Relaxed point defects in BeTe (F-43m)

Each is one defect in a periodic cell, named by the atoms that it adds and removes. Nearby atoms may have rearranged, and its site needn't be the most stable one. Unless it was free, the lattice is the bulk crystal's, which may come from another functional.

One Te vacancy (Be27Te26, charge +2), relaxed in r2SCAN:
53
Lattice="-8.4887 0 8.4887 0 8.4887 8.4887 -8.4887 8.4887 0" pbc="T T T"
Be -2.827 5.651 2.834
Be -0.306 3.14 3.131
Be -5.34 8.172 3.137
Te -4.245 4.245 4.239
Te -7.095 7.074 4.238
Te -9.902 9.876 4.24
Be -2.826 2.833 5.653
Be -5.649 5.653 5.655
Be -0.009 5.651 5.654
Be -8.47 8.495 5.689
Be -2.828 8.475 5.655
Be -5.669 11.299 5.69
Te -7.104 4.249 7.062
Te -9.903 7.079 7.072
Te -4.245 7.077 7.07
Te -12.728 9.877 7.064
Te -7.073 9.905 7.075
Te -9.901 12.731 7.071
Be -5.349 3.138 8.172
Be -0.31 8.173 8.165
Be -8.472 5.692 8.496
Be -2.827 5.653 8.473
Be -11.282 8.499 8.501
Be -5.659 8.485 8.485
Be -8.483 11.31 8.486
Be -2.865 11.298 8.494
Be -5.673 14.108 8.499
Te -9.908 4.25 9.863
Te -12.729 7.071 9.871
Te -7.072 7.087 9.899
Te -9.894 9.907 9.898
Te -4.252 9.905 9.898
Te -12.726 12.738 9.927
Te -7.073 12.727 9.899
Te -9.902 15.563 9.921
Be -5.67 5.69 11.299
Be -8.487 8.485 11.312
Be -2.863 8.496 11.297
Be -11.283 11.298 11.301
Be -5.658 11.311 11.311
Be -8.472 14.109 11.299
Te -9.903 7.076 12.727
Te -12.73 9.932 12.73
Te -7.073 9.906 12.717
Te -15.53 12.739 12.733
Te -9.903 12.735 12.727
Te -12.735 15.567 12.728
Be -5.674 8.498 14.107
Be -8.475 11.298 14.106
Be -11.316 14.146 14.142
Te -9.906 9.934 15.553
Te -12.733 12.738 15.557
Te -15.534 15.559 15.553

One Te vacancy (Be27Te26, charge -4), relaxed in r2SCAN:
53
Lattice="-8.4887 0 8.4887 0 8.4887 8.4887 -8.4887 8.4887 0" pbc="T T T"
Be -5.619 2.856 2.815
Be -8.484 5.698 2.826
Be -11.238 8.498 2.814
Te -4.219 4.287 4.23
Te -7.037 7.118 4.184
Te -9.844 9.962 4.187
Be -11.276 5.676 5.617
Be -8.472 8.494 5.583
Be -8.451 2.891 5.703
Be -5.736 5.661 5.665
Be -14.065 8.507 5.669
Be -11.324 11.25 5.659
Te -9.87 7.102 7.036
Te -4.214 7.104 7.038
Te -7.046 9.938 7.024
Te -9.893 12.772 7.043
Te -7.032 4.231 7.109
Te -12.761 9.936 7.094
Be -8.455 5.641 8.416
Be -14.096 5.709 8.439
Be -11.334 8.508 8.406
Be -8.474 11.347 8.449
Be -11.22 2.85 8.458
Be -5.625 8.507 8.453
Be -11.328 14.148 8.558
Be -16.737 8.654 8.677
Te -9.852 4.28 9.892
Te -12.722 7.128 9.872
Te -7.044 7.106 9.874
Te -9.894 9.941 9.865
Te -4.199 9.933 9.876
Te -12.771 12.722 9.866
Te -7.043 12.767 9.872
Te -9.848 15.605 9.865
Be -15.747 9.788 10.087
Be -14.342 8.653 11.086
Be -16.777 11.23 11.132
Be -11.299 5.701 11.23
Be -8.464 8.523 11.289
Be -11.364 11.379 11.286
Be -14.077 14.131 11.29
Te -9.888 7.12 12.714
Te -12.749 9.902 12.66
Te -7.039 9.937 12.717
Te -9.878 12.736 12.707
Te -15.55 12.774 12.691
Te -12.692 15.594 12.695
Be -11.293 8.61 14.122
Be -14.108 11.346 14.057
Be -16.894 14.193 14.132
Te -12.688 12.745 15.528
Te -15.527 15.616 15.546
Te -9.827 9.903 15.576

One Te vacancy (Be27Te26, charge +1, atomic moments summing to 0.3 μB), loosely relaxed in r2SCAN:
53
Lattice="-8.4887 0 8.4887 0 8.4887 8.4887 -8.4887 8.4887 0" pbc="T T T"
Be -5.652 2.83 2.826
Be -0.112 2.949 2.933
Be -5.449 8.29 3.03
Te -4.238 4.252 4.241
Te -7.088 7.086 4.231
Te -9.887 9.9 4.22
Be -11.316 5.666 5.648
Be -2.828 2.827 5.654
Be -5.656 5.651 5.656
Be -8.486 8.497 5.669
Be -5.674 11.311 5.674
Be -8.488 14.14 5.654
Te -7.087 4.242 7.077
Te -9.901 7.078 7.073
Te -4.239 7.073 7.063
Te -12.746 9.897 7.085
Te -7.076 9.902 7.076
Te -9.907 12.739 7.066
Be -0.18 8.321 8.295
Be -5.548 2.947 8.366
Be -8.477 5.672 8.494
Be -2.829 5.653 8.481
Be -11.298 8.499 8.489
Be -5.653 8.482 8.482
Be -8.489 11.318 8.479
Be -2.85 11.309 8.497
Be -5.668 14.119 8.49
Te -9.895 4.239 9.882
Te -12.741 7.084 9.877
Te -7.071 7.087 9.9
Te -9.892 9.908 9.896
Te -4.25 9.902 9.904
Te -12.744 12.725 9.906
Te -7.077 12.731 9.902
Te -9.89 15.579 9.908
Be -11.314 5.653 11.311
Be -5.665 5.668 11.303
Be -8.492 8.479 11.315
Be -2.842 8.493 11.31
Be -11.299 11.311 11.297
Be -8.483 14.126 11.305
Te -9.908 7.07 12.733
Te -12.732 9.932 12.728
Te -7.07 9.904 12.713
Te -15.55 12.727 12.717
Te -9.904 12.732 12.731
Te -12.742 15.57 12.726
Be -11.316 8.485 14.142
Be -5.666 8.5 14.128
Be -8.469 11.308 14.123
Te -12.726 12.739 15.55
Te -9.906 9.934 15.554
Te -15.545 15.574 15.567

One Te vacancy (Be64Te63), relaxed in r2SCAN:
127
Lattice="-11.3183 0 11.3183 0 11.3183 11.3183 -11.3183 11.3183 0" pbc="T T T"
Be -5.658 5.658 0.002
Be -8.49 8.494 0.002
Be -5.655 2.828 2.829
Be -2.809 5.637 2.827
Be -8.487 5.66 2.83
Be -11.316 8.494 2.826
Be -14.143 11.318 2.829
Te -4.241 4.244 4.245
Te -7.075 7.08 4.243
Te -9.907 9.95 4.198
Te -12.681 12.728 4.191
Be -8.493 8.505 5.641
Be -14.124 14.144 5.636
Be -11.316 16.956 5.639
Be -5.658 0.001 5.66
Be -8.487 2.829 5.66
Be -11.316 5.659 5.659
Be -5.659 5.66 5.66
Be -14.146 8.488 5.657
Be -2.831 8.487 5.66
Be -11.317 11.319 5.654
Te -7.075 4.243 7.078
Te -9.9 7.073 7.075
Te -4.244 7.072 7.074
Te -12.733 9.905 7.072
Te -7.076 9.904 7.067
Te -15.561 12.738 7.072
Te -9.901 12.735 7.072
Te -12.733 15.561 7.069
Be -11.316 2.827 8.497
Be -8.491 5.639 8.508
Be -14.147 5.657 8.488
Be -2.829 5.659 8.488
Be -16.979 8.488 8.49
Be -11.316 8.487 8.487
Be -5.656 8.488 8.486
Be -19.807 11.318 8.494
Be -14.148 11.32 8.487
Be -8.489 11.316 8.486
Be -16.999 14.144 8.51
Be -11.318 14.147 8.486
Be -5.659 14.145 8.488
Be -8.49 16.976 8.488
Be -11.314 19.824 8.508
Te -12.733 7.074 9.903
Te -7.073 7.072 9.903
Te -15.562 9.904 9.903
Te -9.901 9.902 9.904
Te -4.238 9.904 9.904
Te -12.733 12.734 9.904
Te -7.075 12.731 9.904
Te -15.567 15.561 9.904
Te -9.904 15.562 9.903
Te -12.732 18.398 9.905
Te -9.905 4.198 9.95
Te -18.443 12.728 9.954
Be -14.138 2.828 11.319
Be -11.318 5.651 11.317
Be -14.148 8.487 11.32
Be -8.489 8.483 11.319
Be -16.982 11.318 11.317
Be -11.318 11.316 11.318
Be -5.656 11.316 11.318
Be -14.149 14.147 11.318
Be -8.488 14.147 11.318
Be -16.997 16.956 11.32
Be -11.318 16.978 11.317
Be -14.127 19.826 11.322
Be -22.556 11.401 11.397
Be -19.901 14.057 11.409
Te -12.683 4.197 12.731
Te -15.561 7.072 12.737
Te -9.904 7.069 12.734
Te -12.732 9.903 12.735
Te -7.074 9.903 12.731
Te -18.437 9.951 12.728
Te -15.566 12.735 12.733
Te -9.903 12.732 12.733
Te -4.242 12.733 12.731
Te -18.441 15.514 12.734
Te -12.732 15.562 12.731
Te -7.074 15.562 12.734
Te -15.563 18.391 12.729
Te -9.903 18.392 12.732
Te -12.685 21.272 12.736
Be -16.995 8.506 14.143
Be -11.317 8.484 14.148
Be -5.657 8.487 14.146
Be -14.15 11.317 14.146
Be -8.488 11.316 14.148
Be -19.879 11.392 14.075
Be -22.542 14.055 14.053
Be -16.985 14.146 14.146
Be -11.318 14.146 14.148
Be -19.805 16.969 14.148
Be -14.148 16.977 14.145
Te -18.434 12.733 15.518
Te -21.22 15.516 15.512
Te -12.733 7.07 15.561
Te -15.568 9.904 15.56
Te -9.905 9.904 15.563
Te -12.732 12.731 15.561
Te -7.073 12.734 15.561
Te -15.564 15.561 15.561
Te -9.902 15.563 15.562
Te -18.391 18.391 15.562
Te -12.731 18.394 15.56
Te -15.562 21.223 15.563
Be -8.49 8.486 16.978
Be -16.992 11.322 16.961
Be -11.318 11.317 16.98
Be -19.808 14.146 16.967
Be -14.147 14.146 16.977
Be -16.978 16.975 16.978
Te -12.732 9.903 18.397
Te -15.562 12.732 18.391
Te -9.903 12.735 18.393
Te -18.395 15.56 18.389
Te -12.73 15.561 18.395
Te -21.225 18.391 18.392
Te -15.563 18.394 18.392
Te -18.393 21.222 18.392
Be -14.131 11.322 19.822
Te -15.56 15.561 21.222
Te -18.394 18.393 21.223
Te -12.689 12.733 21.265
Te -21.217 21.27 21.269

One Te vacancy (Be64Te63, charge -2), relaxed in r2SCAN:
127
Lattice="-11.3183 0 11.3183 0 11.3183 11.3183 -11.3183 11.3183 0" pbc="T T T"
Be -0.058 0.077 0.06
Be -11.325 8.569 2.782
Be -14.159 11.325 2.874
Te -9.873 10.112 4.049
Te -4.248 4.241 4.237
Te -7.08 7.086 4.234
Te -12.734 12.754 4.174
Be -8.505 8.586 5.56
Be -11.365 11.382 5.57
Be -14.144 14.08 5.615
Be -5.669 5.637 5.66
Be -11.328 5.687 5.654
Be -14.153 8.508 5.656
Be -2.81 8.461 5.651
Te -9.903 7.135 7.021
Te -12.713 9.927 7.038
Te -9.906 12.741 7.046
Te -7.104 4.242 7.1
Te -4.255 7.065 7.074
Te -7.082 9.917 7.062
Te -15.613 12.73 7.105
Te -12.751 15.539 7.054
Be -11.311 2.862 8.545
Be -8.585 5.622 8.52
Be -14.15 5.665 8.497
Be -16.977 8.49 8.492
Be -11.34 8.499 8.467
Be -5.686 8.469 8.491
Be -14.139 11.319 8.463
Be -8.512 11.331 8.475
Be -2.823 11.329 8.506
Be -11.318 14.145 8.464
Be -14.158 16.944 8.477
Be -11.32 19.79 8.497
Be -17.046 14.126 8.556
Te -7.111 7.046 9.904
Te -12.72 7.076 9.889
Te -15.518 9.885 9.887
Te -9.905 9.897 9.9
Te -4.272 9.897 9.896
Te -12.726 12.735 9.9
Te -7.081 12.734 9.896
Te -15.585 15.538 9.919
Te -9.906 15.566 9.897
Te -12.764 18.376 9.902
Te -9.899 4.186 9.975
Te -18.444 12.664 10.031
Be -14.123 2.881 11.346
Be -11.364 5.592 11.308
Be -16.973 5.664 11.315
Be -19.82 8.516 11.31
Be -14.129 8.462 11.307
Be -8.511 8.462 11.34
Be -2.883 8.46 11.325
Be -16.915 11.263 11.3
Be -11.319 11.306 11.316
Be -5.663 11.327 11.328
Be -14.145 14.133 11.326
Be -8.489 14.15 11.314
Be -17.05 16.9 11.326
Be -11.319 16.983 11.311
Be -19.531 13.388 12.152
Te -12.692 4.194 12.741
Te -9.908 7.036 12.737
Te -15.556 7.071 12.732
Te -18.351 9.912 12.725
Te -12.727 9.892 12.737
Te -7.081 9.899 12.732
Be -21.333 12.201 12.7
Te -9.907 12.734 12.733
Te -4.25 12.737 12.731
Te -12.729 15.565 12.732
Te -7.081 15.569 12.734
Te -15.625 18.352 12.734
Te -9.909 18.412 12.729
Te -12.814 21.213 12.708
Te -15.542 12.725 12.75
Te -18.425 15.474 12.824
Be -19.589 11.673 13.925
Be -14.099 5.598 14.08
Be -11.309 8.45 14.149
Be -16.96 8.48 14.143
Be -5.655 14.141 14.146
Be -14.135 17.004 14.146
Be -8.5 16.984 14.143
Be -14.131 11.303 14.157
Be -8.492 11.309 14.154
Be -11.318 14.146 14.156
Be -16.9 14.18 14.214
Be -19.858 16.922 14.235
Be -17.005 19.793 14.169
Te -21.254 15.486 15.526
Te -12.716 18.442 15.542
Te -12.726 7.041 15.558
Te -15.553 9.894 15.572
Te -9.908 9.899 15.567
Te -12.728 12.73 15.575
Te -7.083 12.732 15.567
Te -18.306 12.787 15.624
Te -15.51 15.597 15.598
Te -9.906 15.565 15.57
Te -18.406 18.385 15.573
Te -15.596 21.212 15.567
Be -22.586 16.908 16.936
Be -16.947 11.319 16.996
Be -11.308 11.311 17
Be -8.498 14.131 16.997
Be -19.826 14.22 16.965
Be -14.124 14.158 17.004
Be -16.979 16.99 16.99
Be -19.817 19.793 16.994
Be -17.001 22.62 16.996
Te -12.738 9.894 18.398
Te -15.554 12.739 18.404
Te -9.91 12.733 18.424
Te -18.381 15.572 18.404
Te -12.721 15.578 18.401
Te -21.237 18.379 18.394
Te -15.56 18.403 18.393
Te -18.421 21.223 18.421
Be -16.975 14.165 19.814
Be -19.802 16.987 19.803
Be -19.853 22.602 19.868
Te -12.762 12.745 21.224
Te -15.57 15.566 21.222
Te -18.398 18.406 21.23
Te -21.288 21.219 21.256

One Te vacancy (Be64Te63, charge -1, atomic moments summing to 0.5 μB), relaxed in r2SCAN:
127
Lattice="-11.3183 0 11.3183 0 11.3183 11.3183 -11.3183 11.3183 0" pbc="T T T"
Be -11.292 11.457 0.216
Be -10.637 12.447 2.154
Be -8.702 11.45 2.813
Te -12.55 12.64 4.061
Te -4.196 4.226 4.205
Te -7.059 7.064 4.237
Te -9.903 9.856 4.264
Be -14.006 14.114 5.518
Be -5.62 5.635 5.63
Be -11.33 11.272 5.649
Be -8.474 8.461 5.662
Be -16.971 11.31 5.659
Te -15.49 12.736 7.001
Te -12.692 15.544 7.025
Te -7.061 4.24 7.057
Te -9.902 7.062 7.078
Te -4.232 7.067 7.063
Te -12.736 9.888 7.086
Te -7.075 9.901 7.069
Te -9.903 12.725 7.052
Be -16.92 14.144 8.432
Be -14.117 16.953 8.45
Be -8.482 5.651 8.481
Be -16.984 8.486 8.496
Be -11.323 8.48 8.496
Be -5.651 8.486 8.48
Be -14.147 11.311 8.483
Be -8.495 11.324 8.479
Be -11.304 14.132 8.469
Te -9.928 4.244 9.907
Te -12.737 7.076 9.901
Te -7.073 7.071 9.902
Te -15.574 9.912 9.908
Te -9.901 9.904 9.902
Te -4.24 9.9 9.903
Te -18.362 12.718 9.874
Te -12.731 12.731 9.897
Te -7.073 12.733 9.903
Te -15.546 15.559 9.891
Te -9.901 15.561 9.897
Te -12.725 18.382 9.889
Be -8.248 3.055 11.074
Be -14.124 2.886 11.337
Be -16.977 5.672 11.314
Be -19.817 8.526 11.33
Be -14.155 8.486 11.315
Be -8.498 8.481 11.329
Be -11.32 11.311 11.317
Be -5.648 11.324 11.324
Be -14.141 14.138 11.317
Be -8.485 14.146 11.316
Be -16.971 16.969 11.311
Be -11.31 16.972 11.314
Be -14.148 19.78 11.304
Be -11.377 5.649 11.362
Be -16.987 11.304 11.351
Te -12.681 4.197 12.739
Te -15.576 7.095 12.732
Te -9.906 7.068 12.737
Te -12.734 9.902 12.733
Te -7.072 9.904 12.731
Te -15.56 12.731 12.735
Te -9.903 12.731 12.733
Te -4.221 12.724 12.733
Te -12.731 15.562 12.733
Te -7.067 15.561 12.731
Te -15.567 18.38 12.732
Te -9.904 18.392 12.734
Te -12.749 21.177 12.733
Te -18.481 9.987 12.765
Te -18.398 15.559 12.758
Be -14.097 5.633 14.074
Be -17.011 8.527 14.127
Be -8.487 11.312 14.15
Be -11.319 14.14 14.149
Be -5.638 14.132 14.135
Be -8.483 16.972 14.141
Be -11.32 8.477 14.15
Be -14.148 11.309 14.15
Be -16.99 14.109 14.165
Be -19.849 16.968 14.207
Be -14.156 16.961 14.153
Be -16.984 19.798 14.153
Be -11.328 19.785 14.159
Be -14.136 22.59 14.161
Te -21.226 15.517 15.513
Te -12.725 7.061 15.556
Te -15.57 9.907 15.562
Te -9.903 9.902 15.563
Te -18.442 12.735 15.554
Te -12.735 12.731 15.565
Te -7.067 12.731 15.56
Te -15.575 15.552 15.565
Te -9.903 15.561 15.561
Te -18.39 18.394 15.567
Te -12.742 18.376 15.571
Te -15.574 21.206 15.566
Be -22.56 16.953 16.929
Be -14.132 8.482 16.963
Be -16.996 11.334 16.96
Be -11.319 11.309 16.978
Be -14.154 14.14 16.985
Be -8.487 14.137 16.971
Be -19.825 14.205 16.957
Be -16.986 16.975 16.988
Be -11.323 16.961 16.986
Be -19.803 19.805 16.986
Be -14.154 19.8 16.984
Te -12.732 9.908 18.401
Te -15.566 12.733 18.396
Te -9.906 12.732 18.39
Te -18.391 15.568 18.402
Te -12.735 15.553 18.404
Te -21.219 18.415 18.408
Te -15.566 18.393 18.396
Te -18.396 21.231 18.405
Be -14.13 11.334 19.827
Be -8.519 11.305 19.817
Be -11.334 14.111 19.82
Be -16.978 14.161 19.808
Be -19.802 16.99 19.808
Be -14.157 16.974 19.816
Be -22.614 19.847 19.843
Te -15.572 15.568 21.222
Te -18.406 18.415 21.236
Te -12.722 12.733 21.272
Te -21.251 21.307 21.311
